Relaxed structures from a DFT study of N at the Σ9 (221)[1-10] symmetric tilt grain boundary in fcc Ir

They can include metastable forms and reference structures, such as a clean host or a free molecule. Learned potentials proposed many of the starting structures, and made any amorphous part.

A periodic cell (Ir152N), relaxed in r2SCAN with the first 24 atoms held:
153
Lattice="5.4376 8.1564 0 -5.4376 8.1564 0 0 0 24.9579" pbc="T T T"
Ir -3.399 6.175 0.545
Ir -0.68 6.175 0.545
Ir 2.039 6.175 0.545
Ir -0.68 14.331 0.545
Ir -4.758 8.354 1.165
Ir -2.039 8.355 1.165
Ir 0.68 8.355 1.165
Ir 3.399 8.355 1.165
Ir -0.68 2.534 1.722
Ir -3.399 10.689 1.722
Ir -0.68 10.69 1.722
Ir 2.039 10.69 1.722
Ir -2.039 6.612 23.236
Ir 0.68 6.612 23.236
Ir 3.399 6.612 23.236
Ir 0.68 14.768 23.236
Ir -0.68 4.277 23.792
Ir 2.039 4.277 23.792
Ir -0.68 12.433 23.792
Ir 2.039 12.433 23.792
Ir 0.68 2.096 24.413
Ir -2.039 10.253 24.413
Ir 0.68 10.253 24.413
Ir 3.399 10.253 24.413
Ir -2.042 4.754 2.401
Ir 0.676 4.754 2.4
Ir -2.042 12.91 2.398
Ir 0.677 12.91 2.399
Ir -0.683 15.174 3.05
Ir -3.402 7.018 3.051
Ir -0.683 7.017 3.052
Ir 2.036 7.018 3.052
Ir 0.674 1.137 3.671
Ir -2.043 9.293 3.672
Ir 0.674 9.292 3.672
Ir 3.393 9.293 3.667
Ir -0.686 3.389 4.301
Ir 2.036 3.39 4.298
Ir -0.686 11.547 4.3
Ir 2.032 11.546 4.299
Ir -2.047 5.658 4.967
Ir 0.672 5.656 4.97
Ir 3.391 5.658 4.966
Ir 0.672 13.815 4.965
Ir -3.404 7.938 5.595
Ir -0.687 7.939 5.597
Ir 2.031 7.94 5.592
Ir 4.748 7.94 5.594
Ir 0.676 2.024 6.213
Ir -2.047 10.184 6.232
Ir 0.67 10.182 6.232
Ir 3.391 10.181 6.226
Ir -0.688 4.27 6.868
Ir 2.03 4.27 6.866
Ir -0.69 12.434 6.863
Ir 2.026 12.43 6.86
Ir -2.05 6.559 7.497
Ir 0.671 6.556 7.497
Ir 3.387 6.556 7.493
Ir 0.668 14.721 7.489
Ir -3.41 8.827 8.162
Ir -0.693 8.824 8.167
Ir 2.024 8.819 8.162
Ir 4.747 8.822 8.166
Ir 0.669 2.92 8.782
Ir -2.048 11.083 8.787
Ir 0.664 11.077 8.784
Ir 3.384 11.074 8.768
Ir -3.421 5.205 9.398
Ir -0.707 5.195 9.385
Ir 2.017 5.189 9.416
Ir -0.692 13.36 9.407
Ir 0.656 7.448 10.08
Ir -4.765 7.462 10.063
Ir -2.054 7.455 10.086
Ir 3.386 7.462 10.062
Ir -0.692 1.532 10.735
Ir -3.403 9.702 10.727
Ir -0.69 9.684 10.749
Ir 2.023 9.677 10.734
Ir -2.109 3.822 11.228
Ir 0.684 3.848 11.329
Ir -2.04 12.021 11.3
Ir 0.662 12.019 11.293
Ir -3.419 6.033 11.929
Ir 2.077 6.077 11.915
Ir -0.68 14.199 11.933
Ir -0.724 6.043 11.956
Ir 0.708 1.875 13
Ir -2.042 10.132 13.023
Ir 0.686 10.137 13.02
Ir 3.376 10.097 12.994
N -0.112 4.421 13.057
Ir -3.39 7.936 13.661
Ir 4.755 7.938 13.668
Ir -0.687 7.987 13.65
Ir 2.037 7.952 13.671
Ir 3.423 5.633 14.223
Ir 0.671 13.788 14.212
Ir -2.112 5.704 14.29
Ir 0.758 5.693 14.262
Ir -0.677 3.424 14.743
Ir 2.082 3.379 14.919
Ir -0.671 11.557 14.881
Ir 2.027 11.559 14.876
Ir -2.03 9.299 15.544
Ir 0.685 9.301 15.542
Ir 3.414 9.325 15.536
Ir 0.685 1.136 15.552
Ir -3.399 7.036 16.19
Ir -0.662 7.03 16.185
Ir 2.067 7.043 16.187
Ir -0.675 15.184 16.184
Ir -2.027 4.756 16.782
Ir 0.702 4.764 16.817
Ir -2.026 12.918 16.792
Ir 0.684 12.919 16.79
Ir -0.668 2.507 17.445
Ir -3.393 10.649 17.469
Ir -0.671 10.653 17.466
Ir 2.049 10.659 17.459
Ir -4.753 8.373 18.097
Ir -2.032 8.372 18.096
Ir 0.694 8.377 18.093
Ir 3.422 8.393 18.108
Ir -3.389 6.118 18.722
Ir -0.672 6.124 18.726
Ir 2.049 6.124 18.72
Ir -0.672 14.28 18.727
Ir -2.032 3.877 19.358
Ir 0.686 3.877 19.36
Ir -2.031 12.033 19.363
Ir 0.686 12.034 19.362
Ir -0.674 1.594 20.004
Ir -3.395 9.747 19.993
Ir -0.674 9.747 19.989
Ir 2.047 9.754 19.989
Ir -4.751 7.476 20.66
Ir -2.034 7.478 20.66
Ir 0.684 7.478 20.657
Ir 3.401 7.477 20.657
Ir -3.395 5.221 21.284
Ir -0.676 5.223 21.281
Ir 2.043 5.222 21.286
Ir -0.677 13.378 21.285
Ir 0.682 2.948 21.904
Ir -2.036 11.104 21.905
Ir 0.683 11.105 21.907
Ir 3.402 11.106 21.91
Ir -3.395 8.838 22.562
Ir -0.676 8.838 22.556
Ir 2.042 8.839 22.556
Ir 4.763 8.84 22.555

A periodic cell (Ir151N), relaxed in r2SCAN with the first 24 atoms held:
152
Lattice="5.4376 8.1564 0 -5.4376 8.1564 0 0 0 24.9579" pbc="T T T"
Ir -3.399 6.175 0.545
Ir -0.68 6.175 0.545
Ir 2.039 6.175 0.545
Ir -0.68 14.331 0.545
Ir -4.758 8.354 1.165
Ir -2.039 8.355 1.165
Ir 0.68 8.355 1.165
Ir 3.399 8.355 1.165
Ir -0.68 2.534 1.722
Ir -3.399 10.689 1.722
Ir -0.68 10.69 1.722
Ir 2.039 10.69 1.722
Ir -2.039 6.612 23.236
Ir 0.68 6.612 23.236
Ir 3.399 6.612 23.236
Ir 0.68 14.768 23.236
Ir -0.68 4.277 23.792
Ir 2.039 4.277 23.792
Ir -0.68 12.433 23.792
Ir 2.039 12.433 23.792
Ir 0.68 2.096 24.413
Ir -2.039 10.253 24.413
Ir 0.68 10.253 24.413
Ir 3.399 10.253 24.413
Ir -2.043 4.751 2.402
Ir 0.677 4.754 2.403
Ir -2.042 12.907 2.403
Ir 0.676 12.909 2.406
Ir -3.4 7.015 3.057
Ir -0.683 7.017 3.058
Ir 2.037 7.016 3.056
Ir -0.682 15.171 3.057
Ir 0.675 1.134 3.672
Ir -2.046 9.29 3.697
Ir 0.675 9.29 3.681
Ir 3.393 9.289 3.678
Ir -0.683 3.385 4.303
Ir 2.034 3.387 4.3
Ir -0.682 11.546 4.31
Ir 2.032 11.544 4.308
Ir 3.395 5.649 4.98
Ir -2.046 5.65 4.974
Ir 0.675 5.651 4.971
Ir 0.672 13.807 4.978
Ir -3.407 7.93 5.606
Ir -0.678 7.931 5.608
Ir 2.036 7.936 5.604
Ir 4.754 7.936 5.601
Ir 0.678 2.023 6.234
Ir -2.038 10.179 6.235
Ir 0.675 10.184 6.247
Ir 3.394 10.181 6.239
Ir -0.689 4.267 6.871
Ir 2.04 4.261 6.877
Ir -0.69 12.43 6.92
Ir 2.026 12.426 6.883
Ir 3.393 6.549 7.504
Ir -2.049 6.559 7.498
Ir 0.668 6.554 7.489
Ir 0.667 14.702 7.51
Ir -3.406 8.82 8.179
Ir -0.683 8.817 8.184
Ir 2.032 8.821 8.177
Ir 4.756 8.813 8.172
Ir 0.681 2.911 8.802
Ir -2.057 11.049 8.812
Ir 0.657 11.069 8.824
Ir 3.388 11.067 8.798
Ir -3.416 5.198 9.413
Ir -0.701 5.196 9.406
Ir 1.978 5.203 9.371
Ir -0.79 13.292 9.534
Ir 0.674 7.449 10.082
Ir -4.738 7.471 10.071
Ir -2.037 7.455 10.066
Ir 3.389 7.468 10.056
Ir -0.673 1.51 10.762
Ir -3.394 9.701 10.764
Ir -0.676 9.682 10.775
Ir 2.035 9.653 10.775
Ir 0.63 3.834 11.269
Ir -2.039 3.87 11.308
Ir 0.746 11.995 11.311
N -1.782 12.896 11.342
Ir 2.121 5.928 11.911
Ir -0.65 6.029 11.926
Ir -3.37 6.05 11.933
Ir -0.582 14.257 11.969
Ir -2.029 10.161 12.947
Ir 0.704 2.009 13.017
Ir 0.684 10.15 13.024
Ir 3.406 10.148 13.03
Ir 2.057 7.947 13.609
Ir -3.389 7.98 13.63
Ir -0.665 7.971 13.616
Ir 4.768 7.996 13.659
Ir -2.016 5.643 14.203
Ir 0.701 5.66 14.199
Ir 0.713 13.815 14.23
Ir 3.414 5.672 14.255
Ir -0.668 3.416 14.876
Ir 2.062 3.419 14.856
Ir -0.677 11.572 14.857
Ir 2.046 11.572 14.879
Ir 0.69 1.156 15.529
Ir -2.03 9.308 15.511
Ir 0.69 9.304 15.523
Ir 3.396 9.316 15.541
Ir -0.67 7.032 16.148
Ir -3.385 7.034 16.156
Ir 2.045 7.04 16.156
Ir -0.667 15.196 16.165
Ir -2.029 4.772 16.779
Ir 0.69 4.772 16.772
Ir -2.03 12.928 16.779
Ir 0.686 12.928 16.78
Ir -0.671 2.504 17.448
Ir -3.389 10.664 17.446
Ir -0.672 10.661 17.445
Ir 2.043 10.661 17.451
Ir -4.746 8.379 18.083
Ir -2.031 8.379 18.066
Ir 0.684 8.376 18.079
Ir 3.406 8.377 18.084
Ir -3.392 6.127 18.714
Ir -0.671 6.127 18.712
Ir 2.046 6.129 18.714
Ir -0.672 14.285 18.718
Ir 0.686 3.881 19.348
Ir -2.033 3.882 19.353
Ir -2.031 12.039 19.353
Ir 0.686 12.038 19.355
Ir -0.674 1.597 19.98
Ir -3.391 9.755 19.979
Ir -0.675 9.754 19.98
Ir 2.043 9.753 19.981
Ir -2.034 7.483 20.646
Ir -4.753 7.483 20.651
Ir 0.684 7.482 20.651
Ir 3.403 7.482 20.652
Ir -3.395 5.225 21.276
Ir -0.676 5.225 21.275
Ir 2.042 5.225 21.277
Ir -0.677 13.381 21.279
Ir 0.683 2.949 21.899
Ir -2.037 11.106 21.902
Ir 0.682 11.105 21.902
Ir 3.402 11.105 21.901
Ir -3.394 8.839 22.55
Ir -0.677 8.839 22.551
Ir 2.042 8.839 22.553
Ir 4.761 8.839 22.552

A periodic cell (Ir151N), relaxed in r2SCAN with the first 24 atoms held:
152
Lattice="5.4376 8.1564 0 -5.4376 8.1564 0 0 0 24.9579" pbc="T T T"
Ir -3.399 6.175 0.545
Ir -0.68 6.175 0.545
Ir 2.039 6.175 0.545
Ir -0.68 14.331 0.545
Ir -4.758 8.354 1.165
Ir -2.039 8.355 1.165
Ir 0.68 8.355 1.165
Ir 3.399 8.355 1.165
Ir -0.68 2.534 1.722
Ir -3.399 10.689 1.722
Ir -0.68 10.69 1.722
Ir 2.039 10.69 1.722
Ir -2.039 6.612 23.236
Ir 0.68 6.612 23.236
Ir 3.399 6.612 23.236
Ir 0.68 14.768 23.236
Ir -0.68 4.277 23.792
Ir 2.039 4.277 23.792
Ir -0.68 12.433 23.792
Ir 2.039 12.433 23.792
Ir 0.68 2.096 24.413
Ir -2.039 10.253 24.413
Ir 0.68 10.253 24.413
Ir 3.399 10.253 24.413
Ir -2.038 4.752 2.402
Ir 0.681 4.753 2.405
Ir -2.04 12.911 2.402
Ir 0.68 12.906 2.382
Ir -3.395 7.018 3.049
Ir -0.679 7.016 3.054
Ir 2.039 7.017 3.054
Ir -0.68 15.174 3.053
Ir 0.683 1.142 3.672
Ir -2.034 9.295 3.672
Ir 0.683 9.282 3.686
Ir 3.396 9.298 3.669
Ir -0.677 3.393 4.307
Ir 2.04 3.393 4.309
Ir -0.682 11.542 4.303
Ir 2.04 11.541 4.305
Ir 0.682 13.794 4.926
Ir -2.04 5.656 4.979
Ir 0.682 5.656 4.978
Ir 3.404 5.663 4.978
Ir -3.395 7.94 5.593
Ir -0.685 7.943 5.604
Ir 2.036 7.943 5.595
Ir 4.751 7.961 5.582
Ir 0.684 2.032 6.247
Ir -2.042 10.182 6.242
Ir 0.674 10.185 6.244
Ir 3.398 10.182 6.242
Ir -0.678 4.276 6.88
Ir 2.062 4.287 6.894
Ir -0.685 12.425 6.885
Ir 2.024 12.421 6.871
Ir 0.627 14.745 7.367
Ir -2.034 6.562 7.503
Ir 0.683 6.556 7.51
Ir 3.38 6.576 7.512
Ir -3.398 8.833 8.176
Ir -0.681 8.824 8.179
Ir 2.044 8.822 8.178
Ir 4.758 8.809 8.181
Ir 0.701 2.933 8.807
Ir -2.009 11.122 8.81
Ir 0.671 11.076 8.803
Ir 3.41 11.067 8.801
N 0.579 14.277 9.193
Ir -0.657 5.206 9.426
Ir 2.103 5.212 9.425
Ir -3.3 5.096 9.457
Ir -2.026 7.479 10.094
Ir 0.686 7.47 10.079
Ir 3.39 7.461 10.101
Ir -4.799 7.591 10.353
Ir -0.682 9.721 10.737
Ir -0.688 1.594 10.761
Ir -3.391 9.733 10.756
Ir 2.055 9.69 10.767
Ir -2.002 3.874 11.331
Ir 0.702 3.895 11.321
Ir 0.633 12.048 11.303
Ir -1.949 12.08 11.258
Ir 2.061 6.043 11.937
Ir -0.677 6.057 11.941
Ir -0.698 14.184 11.942
Ir -3.398 6.02 11.972
Ir 0.688 2.002 13.033
Ir 3.398 10.147 13.038
Ir -2.039 10.166 13.006
Ir 0.687 10.157 13.015
Ir -0.679 7.992 13.629
Ir 2.044 7.963 13.645
Ir -3.4 7.968 13.653
Ir 4.764 7.962 13.661
Ir -2.032 5.64 14.217
Ir 0.68 5.641 14.206
Ir 3.4 5.644 14.23
Ir 0.677 13.801 14.239
Ir -0.677 3.41 14.883
Ir 2.04 3.412 14.885
Ir -0.677 11.565 14.88
Ir 2.044 11.566 14.889
Ir 0.681 1.147 15.542
Ir -2.041 9.306 15.531
Ir 0.683 9.302 15.534
Ir 3.4 9.298 15.541
Ir -3.393 7.028 16.164
Ir -0.675 7.031 16.157
Ir 2.039 7.029 16.162
Ir -0.678 15.185 16.168
Ir -2.036 4.769 16.789
Ir 0.683 4.771 16.785
Ir -2.037 12.925 16.789
Ir 0.683 12.923 16.791
Ir -0.678 2.5 17.457
Ir -3.396 10.658 17.458
Ir -0.678 10.657 17.455
Ir 2.042 10.656 17.458
Ir -4.755 8.372 18.087
Ir -2.036 8.373 18.082
Ir 0.68 8.374 18.085
Ir 3.399 8.371 18.089
Ir -3.396 6.125 18.721
Ir -0.677 6.126 18.718
Ir 2.04 6.125 18.721
Ir -0.678 14.281 18.724
Ir -2.036 3.878 19.358
Ir 0.682 3.879 19.357
Ir -2.037 12.034 19.359
Ir 0.682 12.034 19.36
Ir -0.678 1.593 19.985
Ir -3.396 9.749 19.985
Ir 2.04 9.75 19.985
Ir -0.678 9.751 19.984
Ir -4.757 7.48 20.656
Ir -2.039 7.481 20.654
Ir 0.681 7.481 20.655
Ir 3.4 7.48 20.655
Ir -3.398 5.224 21.281
Ir -0.679 5.224 21.279
Ir 2.04 5.223 21.281
Ir -0.679 13.379 21.282
Ir 0.681 2.947 21.903
Ir -2.038 11.103 21.904
Ir 0.681 11.104 21.904
Ir 3.4 11.104 21.904
Ir -3.397 8.838 22.556
Ir -0.678 8.838 22.555
Ir 2.04 8.838 22.556
Ir 4.759 8.838 22.556

A slab (Ir152N), relaxed in r2SCAN with the first 24 atoms held:
153
Lattice="5.4376 8.1564 0 -5.4376 8.1564 0 0 0 36.75" pbc="T T F"
Ir -2.041 6.624 16.655
Ir 0.678 6.623 16.655
Ir 3.397 6.624 16.655
Ir 0.678 14.78 16.655
Ir -0.682 4.281 17.218
Ir 2.037 4.28 17.218
Ir -0.681 12.437 17.218
Ir 2.037 12.437 17.218
Ir 0.678 2.099 17.826
Ir -2.041 10.255 17.826
Ir 0.678 10.255 17.826
Ir 3.397 10.255 17.826
Ir -3.401 6.177 18.92
Ir -0.682 6.177 18.92
Ir 2.037 6.177 18.92
Ir -0.681 14.333 18.92
Ir -4.76 8.358 19.527
Ir -2.041 8.359 19.527
Ir 0.678 8.359 19.527
Ir 3.397 8.359 19.527
Ir -0.682 2.546 20.09
Ir -3.401 10.701 20.09
Ir -0.681 10.702 20.09
Ir 2.037 10.702 20.09
N -3.399 10.417 5.295
Ir 0.629 1.962 6.426
Ir -1.99 10.119 6.427
Ir 0.675 10.101 6.506
Ir 3.402 10.099 6.506
Ir -3.4 7.871 7.103
Ir -0.668 7.914 7.074
Ir 2.037 7.926 7.086
Ir 4.745 7.914 7.075
Ir -2.037 5.708 7.7
Ir 0.681 5.704 7.712
Ir 3.389 5.705 7.711
Ir 0.669 13.864 7.7
Ir -0.679 3.448 8.204
Ir -0.685 11.604 8.203
Ir 2.037 11.587 8.208
Ir 2.037 3.456 8.292
Ir 0.687 1.151 8.934
Ir -2.047 9.306 8.934
Ir 0.674 9.3 8.969
Ir 3.402 9.3 8.968
Ir -3.399 7.017 9.602
Ir -0.684 7.015 9.602
Ir 2.038 7.006 9.608
Ir -0.678 15.171 9.603
Ir -2.041 4.739 10.197
Ir 0.673 4.743 10.207
Ir -2.033 12.898 10.207
Ir 0.683 12.897 10.198
Ir -0.683 2.49 10.857
Ir -3.399 10.64 10.866
Ir -0.679 10.646 10.857
Ir 2.038 10.645 10.86
Ir -4.762 8.373 11.49
Ir -2.042 8.373 11.49
Ir 0.674 8.376 11.478
Ir 3.397 8.376 11.477
Ir -3.401 6.119 12.132
Ir -0.68 6.123 12.143
Ir 2.038 6.124 12.149
Ir -0.684 14.279 12.142
Ir -2.041 3.882 12.765
Ir 0.679 3.881 12.766
Ir -2.04 12.038 12.766
Ir 0.679 12.038 12.766
Ir -0.681 1.598 13.4
Ir -3.4 9.756 13.403
Ir -0.682 9.755 13.4
Ir 2.037 9.753 13.401
Ir -4.758 7.48 14.07
Ir -2.043 7.48 14.07
Ir 0.678 7.478 14.07
Ir 3.397 7.478 14.07
Ir -3.4 5.225 14.696
Ir -0.683 5.226 14.696
Ir 2.037 5.226 14.698
Ir -0.681 13.383 14.696
Ir 0.678 2.956 15.319
Ir -2.04 11.112 15.318
Ir 0.679 11.112 15.318
Ir 3.396 11.112 15.319
Ir -3.4 8.848 15.967
Ir -0.681 8.847 15.96
Ir 2.037 8.846 15.96
Ir 4.755 8.847 15.96
Ir -2.041 4.768 20.785
Ir 0.678 4.768 20.785
Ir -2.041 12.925 20.785
Ir 0.678 12.925 20.785
Ir -3.399 7.034 21.427
Ir -0.681 7.034 21.427
Ir 2.038 7.034 21.427
Ir -0.681 15.191 21.427
Ir 0.677 1.147 22.05
Ir -2.041 9.303 22.05
Ir 0.678 9.303 22.05
Ir 3.396 9.303 22.05
Ir -0.682 3.4 22.675
Ir 2.037 3.4 22.675
Ir -0.682 11.556 22.675
Ir 2.037 11.556 22.676
Ir -2.04 5.675 23.345
Ir 0.679 5.675 23.345
Ir 3.397 5.675 23.345
Ir 0.679 13.831 23.345
Ir -3.399 7.961 23.982
Ir -0.68 7.961 23.982
Ir 2.039 7.961 23.982
Ir 4.758 7.961 23.982
Ir 0.679 2.046 24.6
Ir -2.04 10.202 24.6
Ir 0.679 10.202 24.6
Ir 3.397 10.202 24.601
Ir -0.682 4.298 25.269
Ir 2.037 4.298 25.269
Ir -0.682 12.455 25.269
Ir 2.037 12.455 25.269
Ir -2.04 6.569 25.885
Ir 0.679 6.569 25.885
Ir 3.398 6.569 25.885
Ir 0.679 14.725 25.885
Ir -3.397 8.82 26.548
Ir -0.678 8.82 26.548
Ir 2.041 8.82 26.548
Ir 4.76 8.82 26.548
Ir 0.68 2.929 27.142
Ir -2.039 11.085 27.142
Ir 0.68 11.085 27.142
Ir 3.399 11.085 27.142
Ir -3.398 5.223 27.783
Ir -0.679 5.223 27.783
Ir 2.04 5.223 27.783
Ir -0.679 13.379 27.783
Ir -4.759 7.516 28.537
Ir -2.04 7.516 28.537
Ir 0.678 7.516 28.537
Ir 3.397 7.516 28.537
Ir -0.683 1.63 29.046
Ir -3.401 9.786 29.046
Ir -0.683 9.786 29.046
Ir 2.036 9.786 29.046
Ir -2.041 3.847 29.661
Ir 0.678 3.847 29.661
Ir -2.041 12.003 29.661
Ir 0.678 12.003 29.661
Ir -3.399 6.022 30.243
Ir -0.68 6.022 30.243
Ir 2.039 6.022 30.243
Ir -0.68 14.178 30.243

A slab (Ir152N), relaxed in r2SCAN with the first 24 atoms held:
153
Lattice="5.4376 8.1564 0 -5.4376 8.1564 0 0 0 36.75" pbc="T T F"
Ir -2.041 6.624 16.655
Ir 0.678 6.623 16.655
Ir 3.397 6.624 16.655
Ir 0.678 14.78 16.655
Ir -0.682 4.281 17.218
Ir 2.037 4.28 17.218
Ir -0.681 12.437 17.218
Ir 2.037 12.437 17.218
Ir 0.678 2.099 17.826
Ir -2.041 10.255 17.826
Ir 0.678 10.255 17.826
Ir 3.397 10.255 17.826
Ir -3.401 6.177 18.92
Ir -0.682 6.177 18.92
Ir 2.037 6.177 18.92
Ir -0.681 14.333 18.92
Ir -4.76 8.358 19.527
Ir -2.041 8.359 19.527
Ir 0.678 8.359 19.527
Ir 3.397 8.359 19.527
Ir -0.682 2.546 20.09
Ir -3.401 10.701 20.09
Ir -0.681 10.702 20.09
Ir 2.037 10.702 20.09
N 2.04 9.226 5.423
Ir 0.626 10.065 6.447
Ir 3.454 10.063 6.445
Ir 0.671 1.952 6.511
Ir -2.029 10.108 6.512
Ir 2.038 7.889 6.937
Ir -3.399 7.927 7.087
Ir -0.749 7.894 7.097
Ir 4.826 7.894 7.097
Ir -2.044 5.695 7.709
Ir 0.681 5.731 7.694
Ir 3.393 5.73 7.694
Ir 0.68 13.85 7.709
Ir 2.037 3.444 8.221
Ir -0.682 3.453 8.199
Ir -0.68 11.611 8.198
Ir 2.038 11.58 8.262
Ir 0.681 1.15 8.967
Ir -2.039 9.307 8.967
Ir 0.676 9.302 8.961
Ir 3.402 9.302 8.962
Ir -3.399 7.003 9.613
Ir -0.678 7.006 9.607
Ir 2.04 7.03 9.579
Ir -0.681 15.163 9.607
Ir -2.037 4.734 10.195
Ir 0.69 4.754 10.203
Ir -2.047 12.911 10.203
Ir 0.68 12.892 10.197
Ir -0.677 2.49 10.851
Ir -0.683 10.646 10.852
Ir 2.039 10.64 10.86
Ir -3.398 10.651 10.862
Ir -4.759 8.375 11.478
Ir -2.042 8.375 11.478
Ir 0.675 8.373 11.479
Ir 3.398 8.373 11.478
Ir -3.399 6.123 12.149
Ir -0.681 6.122 12.144
Ir 2.038 6.122 12.145
Ir -0.682 14.278 12.144
Ir -2.041 3.879 12.763
Ir 0.676 3.88 12.762
Ir -2.036 12.036 12.763
Ir 0.681 12.035 12.763
Ir -0.68 1.597 13.401
Ir -3.4 9.753 13.401
Ir -0.682 9.753 13.4
Ir 2.038 9.751 13.4
Ir -4.76 7.478 14.07
Ir -2.041 7.478 14.072
Ir 0.679 7.48 14.07
Ir 3.396 7.481 14.07
Ir -3.401 5.224 14.695
Ir -0.683 5.225 14.697
Ir 2.037 5.227 14.695
Ir -0.681 13.381 14.697
Ir 0.678 2.955 15.316
Ir -2.039 11.113 15.317
Ir 0.679 11.111 15.318
Ir 3.397 11.112 15.318
Ir -3.4 8.846 15.96
Ir -0.682 8.848 15.96
Ir 2.037 8.848 15.962
Ir 4.757 8.847 15.96
Ir -2.041 4.768 20.786
Ir 0.678 4.769 20.785
Ir -2.041 12.925 20.785
Ir 0.678 12.925 20.786
Ir -3.4 7.034 21.428
Ir -0.681 7.034 21.428
Ir 2.038 7.034 21.428
Ir -0.681 15.19 21.428
Ir 0.678 1.146 22.05
Ir -2.041 9.303 22.05
Ir 0.678 9.303 22.05
Ir 3.397 9.303 22.05
Ir -0.681 3.399 22.676
Ir 2.037 3.399 22.676
Ir -0.682 11.556 22.676
Ir 2.038 11.556 22.677
Ir -2.04 5.675 23.345
Ir 0.679 5.675 23.345
Ir 3.398 5.675 23.345
Ir 0.679 13.831 23.345
Ir -3.398 7.961 23.983
Ir -0.679 7.961 23.983
Ir 2.039 7.961 23.983
Ir 4.758 7.961 23.983
Ir 0.679 2.046 24.601
Ir -2.04 10.202 24.601
Ir 0.679 10.202 24.601
Ir 3.398 10.202 24.601
Ir -0.682 4.298 25.27
Ir 2.037 4.298 25.27
Ir -0.682 12.455 25.27
Ir 2.037 12.455 25.27
Ir -2.039 6.568 25.886
Ir 0.679 6.568 25.886
Ir 3.398 6.568 25.886
Ir 0.679 14.725 25.886
Ir -3.397 8.82 26.549
Ir -0.678 8.82 26.549
Ir 2.041 8.82 26.549
Ir 4.76 8.82 26.549
Ir 0.68 2.929 27.143
Ir -2.039 11.085 27.143
Ir 0.68 11.085 27.143
Ir 3.399 11.085 27.143
Ir -3.398 5.223 27.784
Ir -0.679 5.223 27.784
Ir 2.04 5.223 27.784
Ir -0.679 13.379 27.784
Ir -4.759 7.516 28.538
Ir -2.04 7.516 28.538
Ir 0.679 7.516 28.538
Ir 3.397 7.516 28.538
Ir -0.682 1.63 29.047
Ir -3.401 9.786 29.047
Ir -0.682 9.786 29.047
Ir 2.036 9.786 29.047
Ir -2.04 3.847 29.662
Ir 0.678 3.847 29.662
Ir -2.041 12.003 29.662
Ir 0.678 12.003 29.662
Ir -3.399 6.022 30.245
Ir -0.68 6.022 30.245
Ir 2.039 6.022 30.245
Ir -0.68 14.178 30.245
